Relaxed surfaces of Ge3Te4 (R-3m)

Miller indices refer to the conventional cell with roughly a = 4.1 Å, c = 39.6 Å. A slab's termination, or an adsorbate's site, needn't be the most stable one. Unless it was free, the lattice is the bulk crystal's, which may come from another functional.

A (0 1 -1 11) slab (15 Ge and 20 Te atoms), relaxed in r2SCAN+D4 with the first 13 atoms held:
35
Lattice="4.0133 0 0 2.0067 18.7527 0 0 0 26.4843" pbc="T T F"
Te 4.013 13.569 11.008
Ge 2.007 15.824 11.518
Te 4.013 17.731 11.705
Te 2.007 2.954 12.229
Ge 4.013 4.861 12.417
Te 2.007 7.116 12.927
Ge 4.013 9.162 13.242
Te 2.007 11.207 13.558
Ge 4.013 13.462 14.067
Te 2.007 15.369 14.255
Te 4.013 0.592 14.779
Ge 2.007 2.499 14.967
Te 4.013 4.754 15.476
Te 2.035 7.72 7.135
Te 1.996 12.364 7.469
Ge 4.047 9.548 7.551
Te 4.743 16.167 7.602
Ge 4.019 13.807 8.419
Te 4.052 0.955 8.487
Ge 4.057 18.166 9.14
Te 4.024 5.147 9.681
Ge 2.021 7.042 9.823
Te 4.019 9.438 10.307
Ge 2.013 11.451 10.769
Ge 2.001 6.873 15.715
Te 4.008 8.886 16.177
Ge 1.992 11.282 16.661
Te 4.003 13.176 16.804
Ge 3.969 0.157 17.344
Te 3.975 17.368 17.997
Ge 4.008 4.516 18.065
Te 3.283 2.157 18.882
Ge 3.979 8.776 18.933
Te 2.018 5.959 19.015
Te 1.978 10.603 19.35

A (0001) slab (3 Ge and 4 Te atoms), relaxed in r2SCAN+D4:
7
Lattice="4.0133 0 0 -2.0067 3.4756 0 0 0 24.7442" pbc="T T F"
Te 0 0 7.071
Ge 2.007 1.159 8.587
Te 0 2.317 10.666
Ge 0 0 12.372
Te 2.007 1.159 14.078
Ge 0 2.317 16.158
Te 0 0 17.673
